Relaxed structures: Ta(110) on YAlO3(010) (orthorhombic perovskite structure)

The metal film is strained to fit the substrate, and the learned potential PET-MAD placed it. DFT then relaxed the substrate's upper half and the film's two nearest planes, with the rest of the film rigid.

The substrate's slab alone (24 Al, 72 O and 24 Y atoms), relaxed in r2SCAN+rVV10:
120
Lattice="0 5.3105 0 -15.5054 0 0 0 0 34.9854" pbc="T T F"
O -12.894 0.68 5.5
O -7.726 0.68 5.5
O -2.558 0.68 5.5
Al -12.645 2.301 5.73
Al -7.476 2.301 5.73
Al -2.308 2.301 5.73
O -11.243 3.211 5.828
O -6.074 3.211 5.828
O -0.906 3.211 5.828
O -13.386 2.796 7.29
O -8.218 2.796 7.29
O -3.049 2.796 7.29
Y -12.891 5.021 7.372
Y -7.723 5.021 7.372
Y -2.554 5.021 7.372
O -15.077 0.174 7.537
O -9.908 0.174 7.537
O -4.74 0.174 7.537
Y -15.496 2.385 7.584
Y -10.327 2.385 7.584
Y -5.159 2.385 7.584
O -11.918 1.106 8.958
O -6.75 1.106 8.958
O -1.581 1.106 8.958
O -11.44 3.738 9.005
O -6.272 3.738 9.005
O -1.103 3.738 9.005
Al -10.352 5.301 9.292
Al -5.183 5.301 9.292
Al -0.015 5.301 9.292
Al -12.911 2.661 9.37
Al -7.742 2.661 9.37
Al -2.574 2.661 9.37
O -14.012 4.165 9.636
O -8.843 4.165 9.636
O -3.675 4.165 9.636
O -14.433 1.573 9.689
O -9.265 1.573 9.689
O -4.096 1.573 9.689
Y -12.997 0.27 11.145
Y -7.829 0.27 11.145
Y -2.66 0.27 11.145
O -12.479 2.537 11.182
O -7.311 2.537 11.182
O -2.142 2.537 11.182
Y -15.444 2.936 11.189
Y -10.275 2.936 11.189
Y -5.107 2.936 11.189
O -10.774 5.204 11.152
O -5.605 5.204 11.152
O -0.437 5.204 11.152
O -14.439 1.557 12.687
O -9.27 1.557 12.687
O -4.102 1.557 12.687
O -13.988 4.212 12.687
O -8.82 4.212 12.687
O -3.651 4.212 12.687
Al -10.337 0 13.011
Al -5.168 0 13.011
Al 0 0 13.011
Al -12.921 2.655 13.011
Al -7.753 2.655 13.011
Al -2.584 2.655 13.011
O -11.843 1.102 13.309
O -11.403 3.748 13.331
O -6.676 1.101 13.353
O -1.525 1.102 13.354
O -6.22 3.76 13.351
O -1.081 3.759 13.356
O -15.049 0.113 14.767
O -9.903 0.105 14.838
O -13.405 2.743 14.82
Y -12.819 5.011 14.753
O -4.721 0.133 14.906
Y -10.361 2.375 14.885
Y -5.267 2.394 14.906
Y -0.11 2.396 14.881
O -8.152 2.773 14.879
O -3.013 2.767 14.942
Y -2.568 5.031 14.868
Y -7.668 5.053 14.922
O -11.893 1.085 16.297
O -1.487 1.062 16.346
O -11.482 3.78 16.276
O -6.638 1.136 16.407
O -6.21 3.799 16.431
O -1.107 3.858 16.511
Al -15.456 5.281 16.471
Al -12.94 2.647 16.631
Al -10.326 5.254 16.666
Al -5.158 0.025 16.782
Al -7.793 2.693 16.776
Al -2.582 2.629 16.862
O -14.081 4.165 16.897
O -14.531 1.488 16.984
O -9.336 1.56 17.02
O -8.805 4.266 17.016
O -3.655 4.216 17.193
O -4.085 1.513 17.261
Y -12.939 0.21 18.189
Y -2.241 0.141 18.538
O -12.677 2.509 18.454
O -10.861 5.107 18.45
O -1.875 2.371 18.565
O -7.434 2.538 18.554
Y -8.077 0.433 18.684
Y -5.268 2.992 18.655
Y -15.243 2.877 18.759
O -5.876 5.177 18.848
Y -10.415 2.785 18.85
O -15.223 5.109 19.311
O -9.561 1.151 20.12
O -3.475 4.83 20.087
Al -4.871 0.438 20.183
Al -10.839 5.304 20.334
O -12.656 0.254 20.471
O -5.128 2.038 20.523
Al -14.338 0.619 20.632
O -14.929 2.172 20.732
O -10.358 3.735 20.684

The substrate's slab alone (24 Al, 72 O and 24 Y atoms), relaxed in r2SCAN+rVV10:
120
Lattice="0 5.3105 0 -15.5054 0 0 0 0 34.9854" pbc="T T F"
O -12.894 0.68 5.5
O -7.726 0.68 5.5
O -2.558 0.68 5.5
Al -12.645 2.301 5.73
Al -7.476 2.301 5.73
Al -2.308 2.301 5.73
O -11.243 3.211 5.828
O -6.074 3.211 5.828
O -0.906 3.211 5.828
O -13.386 2.796 7.29
O -8.218 2.796 7.29
O -3.049 2.796 7.29
Y -12.891 5.021 7.372
Y -7.723 5.021 7.372
Y -2.554 5.021 7.372
O -15.077 0.174 7.537
O -9.908 0.174 7.537
O -4.74 0.174 7.537
Y -15.496 2.385 7.584
Y -10.327 2.385 7.584
Y -5.159 2.385 7.584
O -11.918 1.106 8.958
O -6.75 1.106 8.958
O -1.581 1.106 8.958
O -11.44 3.738 9.005
O -6.272 3.738 9.005
O -1.103 3.738 9.005
Al -10.352 5.301 9.292
Al -5.183 5.301 9.292
Al -0.015 5.301 9.292
Al -12.911 2.661 9.37
Al -7.742 2.661 9.37
Al -2.574 2.661 9.37
O -14.012 4.165 9.636
O -8.843 4.165 9.636
O -3.675 4.165 9.636
O -14.433 1.573 9.689
O -9.265 1.573 9.689
O -4.096 1.573 9.689
Y -12.997 0.27 11.145
Y -7.829 0.27 11.145
Y -2.66 0.27 11.145
O -12.479 2.537 11.182
O -7.311 2.537 11.182
O -2.142 2.537 11.182
Y -15.444 2.936 11.189
Y -10.275 2.936 11.189
Y -5.107 2.936 11.189
O -10.774 5.204 11.152
O -5.605 5.204 11.152
O -0.437 5.204 11.152
O -14.439 1.557 12.687
O -9.27 1.557 12.687
O -4.102 1.557 12.687
O -13.988 4.212 12.687
O -8.82 4.212 12.687
O -3.651 4.212 12.687
Al -10.337 0 13.011
Al -5.168 0 13.011
Al 0 0 13.011
Al -12.921 2.655 13.011
Al -7.753 2.655 13.011
Al -2.584 2.655 13.011
O -11.854 1.098 13.334
O -6.686 1.098 13.334
O -1.517 1.098 13.334
O -11.404 3.753 13.334
O -6.236 3.753 13.334
O -1.067 3.753 13.334
O -15.063 0.116 14.837
O -9.895 0.116 14.837
O -4.726 0.116 14.837
Y -12.86 5.028 14.831
Y -7.691 5.028 14.831
Y -2.523 5.028 14.831
Y -10.413 2.383 14.875
Y -5.244 2.383 14.875
Y -0.076 2.383 14.875
O -13.358 2.76 14.868
O -8.19 2.76 14.868
O -3.021 2.76 14.868
O -11.85 1.08 16.33
O -6.681 1.08 16.33
O -1.513 1.08 16.33
O -11.428 3.798 16.382
O -6.259 3.798 16.382
O -1.091 3.798 16.382
Al -15.495 5.302 16.648
Al -10.327 5.302 16.648
Al -5.159 5.302 16.648
Al -12.935 2.661 16.726
Al -7.767 2.661 16.726
Al -2.598 2.661 16.726
O -14.025 4.224 17.013
O -8.857 4.224 17.013
O -3.688 4.224 17.013
O -14.502 1.546 17.061
O -9.334 1.546 17.061
O -4.165 1.546 17.061
Y -12.912 0.266 18.434
Y -7.744 0.266 18.434
Y -2.576 0.266 18.434
O -12.492 2.477 18.48
O -7.323 2.477 18.48
O -2.155 2.477 18.48
Y -15.473 2.94 18.648
Y -10.304 2.94 18.648
Y -5.136 2.94 18.648
O -10.803 5.165 18.727
O -5.635 5.165 18.727
O -0.466 5.165 18.727
O -13.831 4.742 20.184
O -8.662 4.742 20.184
O -3.494 4.742 20.184
Al -15.229 0.346 20.286
Al -10.061 0.346 20.286
Al -4.892 0.346 20.286
O -15.474 1.967 20.517
O -10.306 1.967 20.517
O -5.138 1.967 20.517

The strained film alone (44 Ta atoms), relaxed in r2SCAN+rVV10:
44
Lattice="0 5.3105 0 -15.5054 0 0 0 0 34.9854" pbc="T T F"
Ta -10.511 0.242 22.732
Ta -7.692 0.725 22.732
Ta -4.873 1.208 22.732
Ta -2.054 1.691 22.732
Ta -14.74 2.173 22.732
Ta -11.921 2.656 22.732
Ta -9.102 3.139 22.732
Ta -6.282 3.622 22.732
Ta -3.463 4.105 22.732
Ta -0.644 4.587 22.732
Ta -13.33 5.07 22.732
Ta -2.758 0.241 25.013
Ta -15.445 0.724 25.013
Ta -12.626 1.207 25.013
Ta -9.806 1.689 25.013
Ta -6.987 2.172 25.013
Ta -4.168 2.655 25.013
Ta -1.349 3.138 25.013
Ta -14.035 3.62 25.013
Ta -11.216 4.103 25.013
Ta -8.397 4.586 25.013
Ta -5.578 5.069 25.013
Ta -10.51 0.239 27.347
Ta -7.691 0.722 27.347
Ta -4.872 1.205 27.347
Ta -2.052 1.687 27.347
Ta -14.739 2.17 27.347
Ta -11.92 2.653 27.347
Ta -9.1 3.136 27.347
Ta -6.281 3.618 27.347
Ta -3.462 4.101 27.347
Ta -0.643 4.584 27.347
Ta -13.329 5.067 27.347
Ta -2.757 0.239 29.677
Ta -15.444 0.722 29.677
Ta -12.624 1.205 29.677
Ta -9.805 1.687 29.677
Ta -6.986 2.17 29.677
Ta -4.167 2.653 29.677
Ta -1.348 3.136 29.677
Ta -14.034 3.618 29.677
Ta -11.215 4.101 29.677
Ta -8.396 4.584 29.677
Ta -5.576 5.067 29.677
